Relaxed point defects in MoIr (Pmma)

Each is one defect in a periodic cell, named by the atoms that it adds and removes. Nearby atoms may have rearranged, and its site needn't be the most stable one. Unless it was free, the lattice is the bulk crystal's, which may come from another functional.

Ge in place of one Mo atom (GeIr24Mo23), relaxed in r2SCAN:
48
Lattice="0 8.2791 -4.8191 0 8.2791 4.8191 8.8599 0 4.8191" pbc="T T T"
Ge 1.107 8.279 -3.871
Ir 1.107 4.143 -1.562
Ir 1.107 12.415 -1.562
Ir 1.107 6.893 -1.543
Ir 1.107 9.665 -1.543
Mo 3.315 5.517 -0.819
Mo 3.34 8.279 -0.826
Mo 3.315 11.041 -0.819
Mo 1.107 2.804 0.821
Mo 1.107 5.526 0.824
Mo 5.556 5.524 0.825
Mo 1.107 8.279 0.819
Mo 5.498 8.279 0.809
Mo 1.107 11.032 0.824
Mo 5.556 11.034 0.825
Mo 1.107 13.754 0.821
Ir 3.335 1.378 1.552
Ir 3.319 4.142 1.559
Ir 3.32 6.9 1.564
Ir 7.739 6.901 1.552
Ir 3.32 9.658 1.564
Ir 7.739 9.657 1.552
Ir 3.319 12.416 1.559
Ir 3.335 15.18 1.552
Ir 5.545 1.377 3.243
Ir 1.107 6.9 3.245
Ir 5.53 6.902 3.243
Ir 1.107 9.658 3.245
Ir 5.53 9.656 3.243
Ir 5.545 15.181 3.243
Ir 5.537 4.14 3.257
Ir 5.537 12.419 3.257
Mo 7.748 2.778 3.985
Mo 3.326 5.501 3.985
Mo 7.759 5.517 4
Mo 3.354 8.279 4.006
Mo 7.735 8.279 3.993
Mo 7.759 11.041 4
Mo 3.326 11.057 3.985
Mo 7.748 13.78 3.985
Mo 5.518 5.524 5.644
Mo 5.577 8.279 5.628
Mo 5.518 11.034 5.644
Ir 7.755 4.142 6.378
Ir 7.755 6.9 6.383
Ir 7.755 9.658 6.383
Ir 7.755 12.416 6.378
Mo 7.721 8.279 8.825

Ge in place of one Ir atom (GeIr23Mo24), relaxed in r2SCAN:
48
Lattice="0 8.2791 -4.8191 0 8.2791 4.8191 8.8599 0 4.8191" pbc="T T T"
Mo 1.107 8.248 -4.036
Ir 1.107 4.149 -1.584
Ir 1.107 6.906 -1.576
Ge 1.107 9.659 -1.606
Ir 1.107 12.411 -1.576
Mo 3.322 5.518 -0.817
Mo 3.384 8.247 -0.816
Mo 3.384 11.071 -0.816
Mo 1.107 2.79 0.783
Mo 1.107 5.514 0.819
Mo 5.537 5.519 0.823
Mo 1.107 8.266 0.826
Mo 5.536 8.281 0.829
Mo 5.536 11.037 0.829
Mo 1.107 11.051 0.826
Mo 1.107 13.804 0.819
Ir 3.307 1.38 1.608
Ir 3.316 4.134 1.568
Ir 3.326 6.9 1.571
Ir 7.759 6.905 1.568
Ir 3.323 9.659 1.563
Ir 7.768 9.659 1.608
Ir 3.326 12.418 1.571
Ir 3.316 15.184 1.568
Ir 1.107 6.89 3.235
Ir 1.107 9.659 3.236
Ir 5.556 1.38 3.251
Ir 5.543 4.138 3.256
Ir 5.532 6.9 3.256
Ir 5.519 9.659 3.251
Ir 5.532 12.417 3.256
Ir 5.543 15.18 3.256
Mo 7.759 2.767 3.997
Mo 3.322 5.521 4.002
Mo 7.753 5.518 4.002
Mo 7.691 8.247 4.003
Mo 3.315 8.272 3.997
Mo 3.315 11.046 3.997
Mo 7.691 11.071 4.003
Mo 7.753 13.8 4.002
Mo 5.537 5.519 5.642
Mo 5.539 8.281 5.648
Mo 5.539 11.037 5.648
Ir 7.759 4.134 6.387
Ir 7.749 6.9 6.39
Ir 7.751 9.659 6.382
Ir 7.749 12.418 6.39
Mo 7.759 8.272 8.816
